Relaxed structures from a DFT study of these cases:
- tetrakis(tert-butoxo)hafnium adsorbed on a full inhibitor layer of acetylacetone (enol) (bound by Hacac → C5H7O2* + ½ H2; 2.7 per nm²) on bare Cu(111)
- the reaction [C5H7O2]* + Hf(OtBu)4 → OtBu* + [C5H7O2]Hf(OtBu)3* (Hf(OtBu)4 = tetrakis(tert-butoxo)hafnium) at a full inhibitor layer of acetylacetone (enol) (bound by Hacac → C5H7O2* + ½ H2; 2.7 per nm²) on bare Cu(111)
- the reaction Hf(OtBu)4 → C16H35HfO4* + H* (by C-H scission; Hf(OtBu)4 = tetrakis(tert-butoxo)hafnium) at a full inhibitor layer of acetylacetone (enol) (bound by Hacac → C5H7O2* + ½ H2; 2.7 per nm²) on bare Cu(111)
- the reaction Hf(OtBu)4 → Hf(OtBu)3* + OtBu* (Hf(OtBu)4 = tetrakis(tert-butoxo)hafnium) at a full inhibitor layer of acetylacetone (enol) (bound by Hacac → C5H7O2* + ½ H2; 2.7 per nm²) on bare Cu(111)
- tetrakis(tert-butoxo)hafnium adsorbed on a full inhibitor layer of acetylacetone (enol) (bound by Hacac → C5H7O2* + ½ H2; 2.7 per nm²), less one molecule per cell, on bare Cu(111)
- the reaction Hf(OtBu)4 → Hf(OtBu)3* + OtBu* (Hf(OtBu)4 = tetrakis(tert-butoxo)hafnium) at a full inhibitor layer of acetylacetone (enol) (bound by Hacac → C5H7O2* + ½ H2; 2.7 per nm²), less one molecule per cell, on bare Cu(111)
- the reaction Hf(OtBu)4 → C16H35HfO4* + H* (by C-H scission; Hf(OtBu)4 = tetrakis(tert-butoxo)hafnium) at a full inhibitor layer of acetylacetone (enol) (bound by Hacac → C5H7O2* + ½ H2; 2.7 per nm²), less one molecule per cell, on bare Cu(111)

They can include metastable forms and reference structures, such as a clean host or a free molecule. Learned potentials proposed many of the starting structures, and made any amorphous part.

A slab (C36Cu108H64HfO12), relaxed in r2SCAN+rVV10 with the first 54 atoms held:
221
Lattice="13.0813 0 0 -6.5407 11.3288 0 0 0 32.5" pbc="T T F"
Cu 2.907 0 6
Cu 7.267 0 6
Cu 11.628 0 6
Cu 0.727 1.259 6
Cu 5.087 1.259 6
Cu 9.448 1.259 6
Cu -1.454 2.518 6
Cu 2.907 2.518 6
Cu 7.267 2.518 6
Cu 0.727 3.776 6
Cu 5.087 3.776 6
Cu 9.448 3.776 6
Cu -1.454 5.035 6
Cu 2.907 5.035 6
Cu 7.267 5.035 6
Cu -3.634 6.294 6
Cu 0.727 6.294 6
Cu 5.087 6.294 6
Cu -1.454 7.553 6
Cu 2.907 7.553 6
Cu 7.267 7.553 6
Cu -3.634 8.811 6
Cu 0.727 8.811 6
Cu 5.087 8.811 6
Cu -5.814 10.07 6
Cu -1.453 10.07 6
Cu 2.907 10.07 6
Cu 1.454 0 8.056
Cu 5.814 0 8.056
Cu 10.174 0 8.056
Cu -0.727 1.259 8.056
Cu 3.634 1.259 8.056
Cu 7.994 1.259 8.056
Cu 1.454 2.518 8.056
Cu 5.814 2.518 8.056
Cu 10.174 2.518 8.056
Cu -0.727 3.776 8.056
Cu 3.634 3.776 8.056
Cu 7.994 3.776 8.056
Cu -2.907 5.035 8.056
Cu 1.454 5.035 8.056
Cu 5.814 5.035 8.056
Cu -0.727 6.294 8.056
Cu 3.634 6.294 8.056
Cu 7.994 6.294 8.056
Cu -2.907 7.553 8.056
Cu 1.454 7.553 8.056
Cu 5.814 7.553 8.056
Cu -5.087 8.811 8.056
Cu -0.727 8.811 8.056
Cu 3.634 8.811 8.056
Cu -2.907 10.07 8.056
Cu 1.454 10.07 8.056
Cu 5.814 10.07 8.056
Cu 2.183 1.229 10.075
Cu 6.536 1.234 10.063
Cu 10.881 1.263 10.147
Cu -0.028 2.513 10.077
Cu 4.366 2.516 10.083
Cu 8.732 2.498 10.131
Cu 2.167 3.773 10.089
Cu 6.524 3.765 10.081
Cu -0.015 5.033 10.114
Cu 4.352 5.026 10.095
Cu 8.73 4.997 10.089
Cu -2.179 6.281 10.093
Cu 6.517 6.287 10.078
Cu -0.003 7.527 10.097
Cu 8.711 7.54 10.061
Cu -2.17 8.789 10.088
Cu 2.189 8.778 10.118
Cu 6.535 8.812 10.116
Cu 4.36 10.046 10.114
Cu -4.383 10.068 10.119
Cu 0.002 10.051 10.065
Cu -2.209 11.315 10.096
Cu 2.189 11.327 10.106
Cu 6.53 11.295 10.095
Cu 10.893 3.774 10.171
Cu 2.174 6.295 10.169
Cu 4.35 7.545 10.16
Cu 0.724 1.234 12.024
Cu 5.085 1.228 12.112
Cu 2.899 2.469 12.057
Cu 7.213 2.485 12.064
Cu 0.736 3.746 12.099
Cu 5.093 3.708 12.143
Cu 2.875 4.987 12.13
Cu 7.253 5.015 12.063
Cu 5.122 6.295 12.133
Cu 9.402 6.289 12.08
Cu 7.289 7.502 12.081
Cu -1.484 7.602 12.138
Cu -3.623 8.768 12.06
Cu 0.734 8.83 12.084
Cu 2.907 10.045 12.117
Cu -1.447 10.062 12.093
Cu 0.687 11.303 12.078
Cu 5.081 11.323 12.11
Cu 9.409 1.229 12.246
Cu 11.615 2.495 12.193
Cu 9.391 3.767 12.229
Cu -1.516 5.019 12.165
Cu 0.769 6.29 12.199
Cu 5.085 8.799 12.208
Cu -5.791 10.055 12.202
Cu -3.594 11.313 12.212
Cu 2.914 7.543 12.313
O -0.757 6.318 13.519
O 4.361 4.894 13.691
O 6.431 9.189 13.925
O -4.382 10.824 14.038
O -0.598 3.001 14.057
O 9.028 0.708 14.186
O 9.365 3.521 14.229
O 3.041 7.368 14.404
H 7.011 4.923 14.451
H -0.939 8.738 14.584
H 0.044 11.014 14.605
C 0.036 2.141 14.717
H 1.802 3.344 14.682
H -2.95 7.266 14.677
H 4.017 2.502 14.755
H 0.684 8.073 14.822
C 4.127 4.61 14.935
C -0.903 6.615 14.925
H 5.87 6.88 14.931
H 0.114 0.005 15.018
H 2.067 1.59 14.959
C 8.411 3.473 15.042
H -2.74 5.534 15.031
C 6.933 8.71 15.001
C 12.557 0.874 15.082
C 8.166 0.975 15.061
H 5.599 3.099 15.124
C -4.115 10.153 15.085
H -2.072 10.706 15.098
C 1.423 2.446 15.17
C -0.355 8.012 15.158
C 7.647 4.728 15.331
C -2.379 6.538 15.263
H 4.298 10.067 15.324
C 4.546 3.243 15.364
H 0.891 5.499 15.385
H 8.319 5.579 15.42
C 3.094 6.818 15.528
C 0.705 11.195 15.466
C 7.963 2.258 15.648
H -0.617 4.608 15.637
C -4.949 9.141 15.582
H 1.269 10.273 15.611
C -0.139 5.58 15.736
C 6.139 7.639 15.67
C 11.392 0.756 15.789
C 3.542 5.498 15.814
C -2.865 10.525 15.825
H 5.204 8.073 16.022
O 10.751 1.795 16.247
H 7.012 4.646 16.21
H -0.404 8.285 16.217
C 4.362 10.725 16.195
H 6.651 0.095 16.347
H 7.094 2.339 16.295
H 1.417 2.597 16.256
H -2.545 6.738 16.324
H 3.506 0.139 16.355
H 4.368 3.053 16.423
H 2.421 8.64 16.446
H 6.659 7.183 16.51
H -4.638 8.644 16.492
H -2.553 9.768 16.545
C 2.658 7.62 16.736
H 3.377 10.792 16.659
H 3.437 5.17 16.842
H -0.134 5.861 16.794
H 5.049 10.276 16.919
H 1.776 7.164 17.193
H 3.445 7.625 17.494
H 8.484 6.448 17.643
Hf 9.464 2.13 17.785
H -0.392 3.34 17.811
H -0.073 0.86 17.894
H 0.365 9.809 18.146
O 8.815 3.916 18.179
H 6.406 5.096 18.209
O 8.28 0.732 18.406
H -3.148 6.286 18.643
C 8.842 6.252 18.655
H 2.781 9.638 18.766
C -0.32 3.378 18.901
H -0.656 11.07 18.858
C -0.061 0.888 18.986
O 10.868 1.933 19.096
C 8.366 4.879 19.118
C 0.171 10.385 19.054
H 0.727 3.534 19.176
C 6.84 4.827 19.174
H 0.979 0.948 19.317
H -0.902 4.232 19.252
H 8.474 7.039 19.317
H 6.513 3.816 19.431
H 6.052 11.286 19.365
C -0.863 2.082 19.5
C 1.418 11.162 19.461
C 2.596 10.216 19.673
H -0.13 9.694 19.844
H 6.453 5.518 19.927
H 3.494 10.791 19.91
H 10.044 4.544 20.433
C 8.954 4.555 20.489
H 2.395 9.52 20.49
H 6.897 1.365 20.554
C 7.702 0.648 20.726
H 8.62 3.572 20.825
H 8.607 1.193 21.002
C -0.833 2.129 21.024
H 8.649 5.297 21.23
H 11.845 1.201 21.435
H 0.187 2.257 21.391
H -1.441 2.958 21.389
H 7.418 0.001 21.559

A slab (C20Cu108H28O8), relaxed in r2SCAN+rVV10 with the first 54 atoms held:
164
Lattice="13.0813 0 0 -6.5407 11.3288 0 0 0 25" pbc="T T F"
Cu 2.907 0 6
Cu 7.267 0 6
Cu 11.628 0 6
Cu 0.727 1.259 6
Cu 5.087 1.259 6
Cu 9.448 1.259 6
Cu -1.454 2.518 6
Cu 2.907 2.518 6
Cu 7.267 2.518 6
Cu 0.727 3.776 6
Cu 5.087 3.776 6
Cu 9.448 3.776 6
Cu -1.454 5.035 6
Cu 2.907 5.035 6
Cu 7.267 5.035 6
Cu -3.634 6.294 6
Cu 0.727 6.294 6
Cu 5.087 6.294 6
Cu -1.454 7.553 6
Cu 2.907 7.553 6
Cu 7.267 7.553 6
Cu -3.634 8.811 6
Cu 0.727 8.811 6
Cu 5.087 8.811 6
Cu -5.814 10.07 6
Cu -1.453 10.07 6
Cu 2.907 10.07 6
Cu 1.454 0 8.056
Cu 5.814 0 8.056
Cu 10.174 0 8.056
Cu -0.727 1.259 8.056
Cu 3.634 1.259 8.056
Cu 7.994 1.259 8.056
Cu 1.454 2.518 8.056
Cu 5.814 2.518 8.056
Cu 10.174 2.518 8.056
Cu -0.727 3.776 8.056
Cu 3.634 3.776 8.056
Cu 7.994 3.776 8.056
Cu -2.907 5.035 8.056
Cu 1.454 5.035 8.056
Cu 5.814 5.035 8.056
Cu -0.727 6.294 8.056
Cu 3.634 6.294 8.056
Cu 7.994 6.294 8.056
Cu -2.907 7.553 8.056
Cu 1.454 7.553 8.056
Cu 5.814 7.553 8.056
Cu -5.087 8.811 8.056
Cu -0.727 8.811 8.056
Cu 3.634 8.811 8.056
Cu -2.907 10.07 8.056
Cu 1.454 10.07 8.056
Cu 5.814 10.07 8.056
Cu 8.719 0.005 10.086
Cu 2.169 1.237 10.063
Cu 6.539 1.26 10.122
Cu -0.031 2.501 10.093
Cu 4.369 2.503 10.113
Cu 8.71 2.504 10.142
Cu 2.186 3.77 10.087
Cu 6.527 3.759 10.129
Cu 10.887 3.754 10.123
Cu -0.006 5.015 10.069
Cu 4.361 5.035 10.122
Cu 8.717 5.02 10.081
Cu -2.182 6.281 10.072
Cu 2.184 6.279 10.118
Cu 6.529 6.285 10.106
Cu -0.01 7.537 10.074
Cu 4.338 7.542 10.132
Cu 8.703 7.542 10.092
Cu -2.184 8.798 10.072
Cu 2.174 8.775 10.099
Cu 6.531 8.804 10.115
Cu -4.379 10.054 10.098
Cu -0.003 10.061 10.074
Cu 4.364 10.07 10.117
Cu -2.173 11.324 10.102
Cu 6.524 11.295 10.137
Cu 10.898 1.242 10.171
Cu 0.74 1.259 12.07
Cu 2.865 2.455 12.077
Cu 0.717 3.778 12.088
Cu 9.486 3.811 12.142
Cu 2.859 5.028 12.14
Cu -1.448 5.063 12.111
Cu 7.264 5.052 12.104
Cu -3.598 6.308 12.097
Cu 0.67 6.274 12.083
Cu 5.104 6.298 12.148
Cu -1.456 7.541 12.136
Cu 7.339 7.54 12.128
Cu -3.586 8.786 12.099
Cu 0.679 8.786 12.106
Cu 5.049 8.831 12.13
Cu -1.464 10.024 12.117
Cu 2.877 10.021 12.064
Cu 0.702 11.242 12.09
Cu -3.625 11.311 12.104
Cu 5.039 1.19 12.194
Cu 9.417 1.23 12.161
Cu 7.229 2.484 12.176
Cu -1.451 2.559 12.199
Cu 5.042 3.761 12.153
Cu 2.839 7.542 12.232
Cu -5.774 10.046 12.194
Cu 5.121 11.285 12.251
O 8.105 3.736 13.717
O 3.886 4.378 13.835
O 6 7.573 13.756
O 6.29 1.661 13.868
O 9.227 0.658 14.097
O -5.314 9.896 14.143
O 11.429 2.516 14.234
O 2.755 6.915 14.164
C 11.519 0.148 14.519
C 12.054 1.474 14.585
C 3.578 11.211 14.556
H 0.251 7.436 14.764
H 2.235 9.557 14.76
H 0.996 0.812 14.95
H 3.538 2.033 14.894
H 0.764 2.592 14.904
C 3.259 4.139 14.933
H 5.613 10.701 14.931
C 8.214 3.556 14.99
H 5.99 5.258 15.003
C 2.034 6.311 15.013
C 6.418 7.334 14.959
C 6.671 1.61 15.083
C 0.332 1.639 15.21
C -5.012 9.226 15.168
H 10.188 4.209 15.333
H 3.89 9.201 15.305
H -2.934 9.558 15.335
C 3.115 9.966 15.26
H 8.979 5.49 15.415
H 0.11 10.865 15.441
C 2.306 5.002 15.471
C 3.594 2.854 15.619
C 5.818 6.142 15.626
C 0.861 7.053 15.592
C 7.399 8.069 15.619
C 7.512 2.567 15.676
C 9.181 4.45 15.691
H 4.733 6.268 15.675
H 5.112 0.319 15.75
C 6.191 0.432 15.873
H 4.632 2.907 15.962
C -3.826 9.722 15.952
H -3.911 10.8 16.107
H 0.243 6.428 16.235
H 1.215 7.92 16.155
H 0.211 1.644 16.301
H 1.735 4.644 16.318
H 2.833 10.241 16.283
H 2.944 2.65 16.469
H 6.22 5.974 16.624
H 7.704 7.686 16.584
H 7.724 2.453 16.731
H 9.144 4.338 16.774
H 6.446 0.497 16.93
H -3.698 9.216 16.907

A slab (C36Cu108H64HfO12), relaxed in r2SCAN+rVV10 with the first 54 atoms held:
221
Lattice="13.0813 0 0 -6.5407 11.3288 0 0 0 32.5" pbc="T T F"
Cu 2.907 0 6
Cu 7.267 0 6
Cu 11.628 0 6
Cu 0.727 1.259 6
Cu 5.087 1.259 6
Cu 9.448 1.259 6
Cu -1.454 2.518 6
Cu 2.907 2.518 6
Cu 7.267 2.518 6
Cu 0.727 3.776 6
Cu 5.087 3.776 6
Cu 9.448 3.776 6
Cu -1.454 5.035 6
Cu 2.907 5.035 6
Cu 7.267 5.035 6
Cu -3.634 6.294 6
Cu 0.727 6.294 6
Cu 5.087 6.294 6
Cu -1.454 7.553 6
Cu 2.907 7.553 6
Cu 7.267 7.553 6
Cu -3.634 8.811 6
Cu 0.727 8.811 6
Cu 5.087 8.811 6
Cu -5.814 10.07 6
Cu -1.453 10.07 6
Cu 2.907 10.07 6
Cu 1.454 0 8.056
Cu 5.814 0 8.056
Cu 10.174 0 8.056
Cu -0.727 1.259 8.056
Cu 3.634 1.259 8.056
Cu 7.994 1.259 8.056
Cu 1.454 2.518 8.056
Cu 5.814 2.518 8.056
Cu 10.174 2.518 8.056
Cu -0.727 3.776 8.056
Cu 3.634 3.776 8.056
Cu 7.994 3.776 8.056
Cu -2.907 5.035 8.056
Cu 1.454 5.035 8.056
Cu 5.814 5.035 8.056
Cu -0.727 6.294 8.056
Cu 3.634 6.294 8.056
Cu 7.994 6.294 8.056
Cu -2.907 7.553 8.056
Cu 1.454 7.553 8.056
Cu 5.814 7.553 8.056
Cu -5.087 8.811 8.056
Cu -0.727 8.811 8.056
Cu 3.634 8.811 8.056
Cu -2.907 10.07 8.056
Cu 1.454 10.07 8.056
Cu 5.814 10.07 8.056
Cu 8.729 0.014 10.095
Cu 13.06 -0.001 10.07
Cu 2.166 1.241 10.086
Cu 6.543 1.236 10.08
Cu 10.875 1.246 10.111
Cu -0.012 2.515 10.106
Cu 4.359 2.516 10.056
Cu 8.717 2.493 10.108
Cu 2.157 3.771 10.114
Cu 6.554 3.791 10.111
Cu 10.887 3.76 10.102
Cu -0.006 5.012 10.141
Cu 4.338 5.021 10.102
Cu 8.711 5.012 10.128
Cu -2.176 6.295 10.121
Cu 2.175 6.274 10.11
Cu 6.563 6.278 10.136
Cu 4.346 7.536 10.092
Cu 8.721 7.543 10.146
Cu -0.008 7.554 10.126
Cu 2.168 8.784 10.08
Cu 6.539 8.782 10.079
Cu -4.36 10.044 10.095
Cu -0.026 10.048 10.093
Cu 4.331 10.053 10.083
Cu -2.188 11.31 10.085
Cu -2.192 8.789 10.167
Cu 2.87 0.024 12.109
Cu 7.252 0.015 12.12
Cu 0.72 1.208 12.109
Cu 5.092 1.278 12.085
Cu 11.614 2.444 12.106
Cu 2.95 2.459 12.062
Cu 7.234 2.484 12.097
Cu 5.095 3.741 12.098
Cu 9.407 3.694 12.123
Cu -1.428 4.988 12.128
Cu 0.698 6.247 12.106
Cu 5.085 6.272 12.103
Cu 9.427 6.29 12.112
Cu 2.981 7.527 12.124
Cu 5.062 8.808 12.102
Cu 0.72 8.868 12.147
Cu 2.912 10.076 12.123
Cu 7.204 10.091 12.056
Cu 5.065 11.276 12.098
Cu 0.756 3.738 12.207
Cu 2.966 4.982 12.179
Cu 7.191 7.549 12.185
Cu -1.42 7.558 12.223
Cu -3.673 8.795 12.189
Cu -1.436 10.124 12.152
Cu 9.431 1.248 12.329
Cu 7.249 5.004 12.267
H 1.424 10.135 13.041
O -2.831 5.125 13.642
O 1.583 7.412 13.606
O -2.835 10.041 13.727
O 0.065 2.601 13.854
O 8.174 8.211 13.882
O 2.151 4.511 14
C 9.638 1.934 14.21
H 9.283 2.965 14.314
O 7.32 5.126 14.293
O -1.227 7.661 14.259
H 10.717 1.97 14.394
H 7.065 0.704 14.546
H 2.551 10.485 14.685
H 4.571 4.469 14.754
C 0.605 2.198 14.949
C 2.565 3.742 14.925
C -2.773 5.097 14.937
H -0.622 5.07 14.904
C 1.714 7.564 14.888
H 3.638 8.429 14.926
C 7.881 8.857 14.941
C -3.21 10.344 14.918
H 12.76 0.293 14.971
H 4.233 0.925 15.03
H 3.636 6.683 15.025
H 5.818 9.245 15.034
H 7.167 2.338 15.216
H 6.234 7.566 15.329
C 8.998 1.197 15.389
C 7.481 1.3 15.365
C 7.837 5.22 15.437
C 3.121 7.578 15.384
C -0.732 7.777 15.404
C 1.804 2.69 15.462
C 3.923 4.01 15.505
C -1.451 4.772 15.548
C 6.538 8.589 15.542
C -4.356 9.823 15.514
C 2.898 11.078 15.531
C 4.194 0.006 15.626
H 3.987 11.012 15.574
C -0.115 1.107 15.675
H -1.413 3.686 15.666
C 0.648 7.743 15.743
H -1.325 10.948 15.663
C 9.21 5.247 15.766
H 4.395 3.103 15.882
H 12 1.475 16.037
H 7.066 0.935 16.309
H 2.208 2.189 16.332
H 3.823 4.704 16.345
H -2.691 7.691 16.284
H 5.942 5.66 16.355
H 2.48 10.646 16.447
H 0.457 0.726 16.518
H -1.35 5.202 16.543
H 3.19 7.651 16.47
H -4.633 10.212 16.485
H 3.846 0.229 16.635
O 9.453 1.879 16.579
C 6.893 5.205 16.62
C -1.678 7.963 16.57
H 6.501 8.8 16.611
H 9.434 5.224 16.826
H 0.885 7.855 16.794
H 6.697 4.164 16.901
H -1.671 9.009 16.889
H -1.354 7.371 17.429
H 7.322 5.707 17.488
H 5.192 2.093 17.683
H 5.085 10.589 17.757
H -0.279 11.234 18.285
Hf 9.306 2.155 18.469
C 5.098 2.34 18.742
H 2.95 9.61 18.688
H 12.688 0.217 18.804
H 5.145 3.426 18.848
H -3.206 6.479 18.848
C 5.48 10.682 18.771
O 10.152 3.861 18.885
H -0.87 5.493 18.904
O 7.455 2.165 19.003
H 6.057 9.785 19.009
H 4.123 1.996 19.096
C 6.19 0.165 19.343
O 10.171 0.718 19.405
C 6.232 1.682 19.521
C 3.368 9.694 19.694
H -1.28 11.078 19.738
H 8.599 5.765 19.848
C -3.417 6.003 19.808
C 4.334 10.874 19.76
H -0.527 4.104 19.942
C -1.101 5.029 19.865
H 3.876 8.759 19.939
H 0.489 11.033 19.868
C -2.594 4.726 19.955
H 2.548 9.838 20.4
H -3.189 6.712 20.606
H -0.787 5.705 20.664
C 6.161 2.05 21
H 6.212 3.133 21.119
H 12.085 0.583 21.215
C 4.868 11.056 21.177
H 9.093 3.799 21.324
C 10.161 4.032 21.277
H 5.231 1.695 21.449
H 10.723 3.098 21.36
H 6.999 1.602 21.537
H 5.412 10.169 21.508
H 4.043 11.237 21.868
H -2.67 4.663 22.133

A slab (C36Cu108H64HfO12), relaxed in r2SCAN+rVV10 with the first 54 atoms held:
221
Lattice="13.0813 0 0 -6.5407 11.3288 0 0 0 32.5" pbc="T T F"
Cu 2.907 0 6
Cu 7.267 0 6
Cu 11.628 0 6
Cu 0.727 1.259 6
Cu 5.087 1.259 6
Cu 9.448 1.259 6
Cu -1.454 2.518 6
Cu 2.907 2.518 6
Cu 7.267 2.518 6
Cu 0.727 3.776 6
Cu 5.087 3.776 6
Cu 9.448 3.776 6
Cu -1.454 5.035 6
Cu 2.907 5.035 6
Cu 7.267 5.035 6
Cu -3.634 6.294 6
Cu 0.727 6.294 6
Cu 5.087 6.294 6
Cu -1.454 7.553 6
Cu 2.907 7.553 6
Cu 7.267 7.553 6
Cu -3.634 8.811 6
Cu 0.727 8.811 6
Cu 5.087 8.811 6
Cu -5.814 10.07 6
Cu -1.453 10.07 6
Cu 2.907 10.07 6
Cu 1.454 0 8.056
Cu 5.814 0 8.056
Cu 10.174 0 8.056
Cu -0.727 1.259 8.056
Cu 3.634 1.259 8.056
Cu 7.994 1.259 8.056
Cu 1.454 2.518 8.056
Cu 5.814 2.518 8.056
Cu 10.174 2.518 8.056
Cu -0.727 3.776 8.056
Cu 3.634 3.776 8.056
Cu 7.994 3.776 8.056
Cu -2.907 5.035 8.056
Cu 1.454 5.035 8.056
Cu 5.814 5.035 8.056
Cu -0.727 6.294 8.056
Cu 3.634 6.294 8.056
Cu 7.994 6.294 8.056
Cu -2.907 7.553 8.056
Cu 1.454 7.553 8.056
Cu 5.814 7.553 8.056
Cu -5.087 8.811 8.056
Cu -0.727 8.811 8.056
Cu 3.634 8.811 8.056
Cu -2.907 10.07 8.056
Cu 1.454 10.07 8.056
Cu 5.814 10.07 8.056
Cu -0.001 10.055 10.045
Cu -0.005 0.007 10.124
Cu 8.716 0.006 10.127
Cu 6.539 1.234 10.078
Cu 10.87 1.241 10.084
Cu 0.003 2.502 10.098
Cu 4.345 2.508 10.077
Cu 8.723 2.492 10.11
Cu 2.169 3.765 10.087
Cu 6.559 3.787 10.106
Cu 10.881 3.766 10.074
Cu -0.007 5.027 10.12
Cu 4.347 5.02 10.091
Cu 8.707 5.02 10.123
Cu -2.189 6.287 10.097
Cu 2.178 6.282 10.145
Cu 6.554 6.285 10.131
Cu 0.002 7.549 10.095
Cu 4.335 7.537 10.102
Cu 8.71 7.547 10.119
Cu -2.184 8.803 10.123
Cu 2.174 8.781 10.127
Cu 6.537 8.801 10.08
Cu -4.367 10.07 10.11
Cu 4.347 10.06 10.068
Cu -2.202 11.313 10.107
Cu 2.162 1.238 10.155
Cu 11.602 2.468 12.041
Cu 5.098 1.286 12.084
Cu 2.947 2.487 12.105
Cu 7.244 2.484 12.1
Cu 9.406 3.698 12.111
Cu 0.688 3.756 12.121
Cu 5.114 3.76 12.088
Cu -1.438 4.97 12.098
Cu 2.953 5.011 12.144
Cu 0.742 6.271 12.133
Cu 5.072 6.282 12.097
Cu 9.41 6.325 12.116
Cu 7.206 7.545 12.15
Cu -1.474 7.551 12.121
Cu -3.579 8.812 12.135
Cu 5.048 8.803 12.084
Cu 0.741 8.864 12.13
Cu -1.421 10.082 12.122
Cu 2.925 10.057 12.11
Cu 7.21 10.092 12.101
Cu 0.705 11.318 12.14
Cu 5.04 11.289 12.092
Cu 0.705 1.246 12.221
Cu -3.625 11.316 12.202
Cu 9.419 1.224 12.332
Cu 7.252 5.014 12.262
Cu 2.902 7.548 12.264
H -0.014 10.096 13.113
O -2.838 5.104 13.605
O 2.158 3.695 13.679
O -0.195 7.235 13.72
O -5.059 8.911 13.659
O 0.274 1.502 14.172
O -3.179 11.121 14.151
C 9.709 1.642 14.274
O 7.41 5.284 14.284
O 2.698 7.185 14.265
H 9.565 2.714 14.432
H 6.926 0.848 14.5
H 10.771 1.437 14.455
H 2.156 10.305 14.515
H -1.086 3.602 14.706
H -1.792 9.003 14.849
C 2.462 3.427 14.911
C -2.741 4.88 14.884
C -0.204 7.633 14.95
H 5.64 9.024 14.912
C 7.743 9.169 14.901
H 4.571 3.522 14.956
H 3.787 5.088 15.06
H 6.452 7.485 15.106
H -0.654 5.215 15.221
H 7.297 2.386 15.296
H -2.307 7.38 15.259
C -3.508 10.839 15.332
C 8.912 0.952 15.38
C 7.431 1.302 15.359
C 0.637 1.756 15.352
C 3.722 4.055 15.409
C -1.402 4.428 15.353
C 7.909 5.199 15.433
C 2.253 7.373 15.425
C -1.525 8.122 15.445
C 6.491 8.534 15.409
H 3.652 10.545 15.435
C 2.584 10.776 15.406
C 1.71 2.598 15.729
C -4.572 9.986 15.717
C 9.276 5.004 15.757
C 0.906 7.629 15.779
H 12.614 0.112 16.15
H 4.199 1.121 16.114
H 4.237 7.097 16.189
H 6.949 0.938 16.271
H 5.947 5.427 16.273
H 2.096 10.342 16.283
C 3.874 0.128 16.419
C -0.175 1.119 16.446
H -1.422 4.098 16.39
H 3.815 4.005 16.494
H -1.513 8.384 16.503
H 6.373 8.632 16.488
H -1.768 10.844 16.548
O 9.43 1.458 16.632
H 11.986 1.699 16.569
C 6.965 5.248 16.611
C 3.25 7.362 16.562
H 1.997 2.57 16.772
H 9.505 4.858 16.806
H 0.729 7.886 16.817
H -4.841 9.997 16.766
H 3.301 8.354 17.018
H 7.009 4.3 17.155
H 7.267 6.028 17.316
H 2.944 6.661 17.342
H 3.355 0.176 17.377
H 0.35 1.097 17.401
H 4.496 10.307 17.799
H -1.431 5.955 17.87
H 5.408 2.629 17.964
H 0.28 4.114 18.05
Hf 9.516 2.094 18.429
H 5.795 1.038 18.631
O 10.839 3.518 18.556
H 2.121 9.911 18.615
C 4.851 10.149 18.82
C 5.515 2.061 18.891
C -1.693 5.814 18.92
H 5.095 9.091 18.947
O 7.795 2.729 19.035
H -2.75 6.06 19.049
H 5.762 10.735 18.96
C 0.028 3.999 19.106
C -1.433 4.371 19.347
H 6.038 4.719 19.262
H 4.549 2.037 19.4
H 0.197 2.958 19.391
H -1.1 6.509 19.52
O 10.023 0.627 19.571
C 2.506 9.776 19.629
H 0.695 4.635 19.694
C 6.589 2.689 19.775
H 2.693 8.711 19.789
C 3.783 10.593 19.815
C 6.209 4.117 20.156
H 1.743 10.103 20.337
H 7.122 0.837 20.747
H 7.014 4.576 20.733
H 5.299 4.127 20.76
C -1.805 4.171 20.814
C 6.814 1.846 21.027
H 10.224 4.425 20.969
H -1.654 3.126 21.099
C 4.293 10.476 21.247
H 5.188 11.087 21.376
H -1.199 4.8 21.47
H 4.54 9.44 21.491
H 5.902 1.78 21.625
H 7.602 2.285 21.641
H 3.532 10.827 21.946
